Relaxed crystal structures

Ca2Sn5Ge (P4/mmm), relaxed in r2SCAN:
{"group": "P4/mmm", "cell": {"a": 4.659, "c": 9.412}, "sites": [["Ca", "1a", 0, 0, 0], ["Ca", "1b", 0, 0, 0.5], ["Ge", "1c", 0.5, 0.5, 0], ["Sn", "1d", 0.5, 0.5, 0.5], ["Sn", "4i", 0, 0.5, 0.2447]]}

Ca2Co3Ge5 (Ibam), relaxed in r2SCAN:
{"group": "Ibam", "cell": {"a": 9.565, "b": 12.082, "c": 5.637}, "sites": [["Ca", "8j", 0.2676, 0.3596, 0], ["Co", "8j", 0.0923, 0.1401, 0], ["Co", "4b", 0.5, 0, 0.25], ["Ge", "4a", 0, 0, 0.25], ["Ge", "8g", 0, 0.2807, 0.25], ["Ge", "8j", 0.3299, 0.0902, 0]]}

Ca2VCo2Ge5 (Ibam), relaxed in r2SCAN:
{"group": "Ibam", "cell": {"a": 9.775, "b": 12.364, "c": 5.605}, "sites": [["Ca", "8j", 0.2713, 0.3585, 0], ["Co", "8j", 0.0829, 0.1422, 0], ["V", "4b", 0.5, 0, 0.25], ["Ge", "4a", 0, 0, 0.25], ["Ge", "8g", 0, 0.2842, 0.25], ["Ge", "8j", 0.3123, 0.0953, 0]]}

Ca2VCo2Ge5 (Ibam), no spin, relaxed in r2SCAN:
{"group": "Ibam", "cell": {"a": 9.765, "b": 12.331, "c": 5.552}, "sites": [["Ca", "8j", 0.2719, 0.3583, 0], ["Co", "8j", 0.0822, 0.143, 0], ["V", "4b", 0.5, 0, 0.25], ["Ge", "4a", 0, 0, 0.25], ["Ge", "8g", 0, 0.2869, 0.25], ["Ge", "8j", 0.3123, 0.0929, 0]]}

Ca2Co2RuGe5 (Ibam), relaxed in r2SCAN:
{"group": "Ibam", "cell": {"a": 9.59, "b": 12.085, "c": 5.77}, "sites": [["Ca", "8j", 0.2673, 0.3595, 0], ["Co", "8j", 0.0896, 0.1413, 0], ["Ru", "4b", 0.5, 0, 0.25], ["Ge", "4a", 0, 0, 0.25], ["Ge", "8g", 0, 0.2808, 0.25], ["Ge", "8j", 0.323, 0.0922, 0]]}

Ca2Co3Ge4Si (Ibam), relaxed in r2SCAN:
{"group": "Ibam", "cell": {"a": 9.559, "b": 12.048, "c": 5.549}, "sites": [["Ca", "8j", 0.2689, 0.3606, 0], ["Co", "8j", 0.0887, 0.1353, 0], ["Co", "4b", 0.5, 0, 0.25], ["Si", "4a", 0, 0, 0.25], ["Ge", "8g", 0, 0.2807, 0.25], ["Ge", "8j", 0.3286, 0.0902, 0]]}

Ca2Co2GaGe5 (Ibam), no spin, relaxed in r2SCAN:
{"group": "Ibam", "cell": {"a": 9.879, "b": 12.112, "c": 5.981}, "sites": [["Ca", "8j", 0.2578, 0.3734, 0], ["Co", "8j", 0.1079, 0.1273, 0], ["Ga", "4b", 0.5, 0, 0.25], ["Ge", "4a", 0, 0, 0.25], ["Ge", "8g", 0, 0.2435, 0.25], ["Ge", "8j", 0.3364, 0.1195, 0]]}

Ca4Ir7Ge6 (Im-3m), relaxed in r2SCAN:
{"group": "Im-3m", "cell": {"a": 8.341}, "sites": [["Ca", "8c", 0.25, 0.25, 0.25], ["Ir", "12d", 0.25, 0, 0.5], ["Ir", "2a", 0, 0, 0], ["Ge", "12e", 0.3203, 0, 0]]}

Ca2FeCo2Ge5 (Ibam), relaxed in r2SCAN:
{"group": "Ibam", "cell": {"a": 9.682, "b": 12.228, "c": 5.585}, "sites": [["Ca", "8j", 0.2691, 0.3605, 0], ["Co", "8j", 0.0887, 0.1405, 0], ["Fe", "4b", 0.5, 0, 0.25], ["Ge", "4a", 0, 0, 0.25], ["Ge", "8g", 0, 0.2814, 0.25], ["Ge", "8j", 0.3224, 0.0959, 0]]}
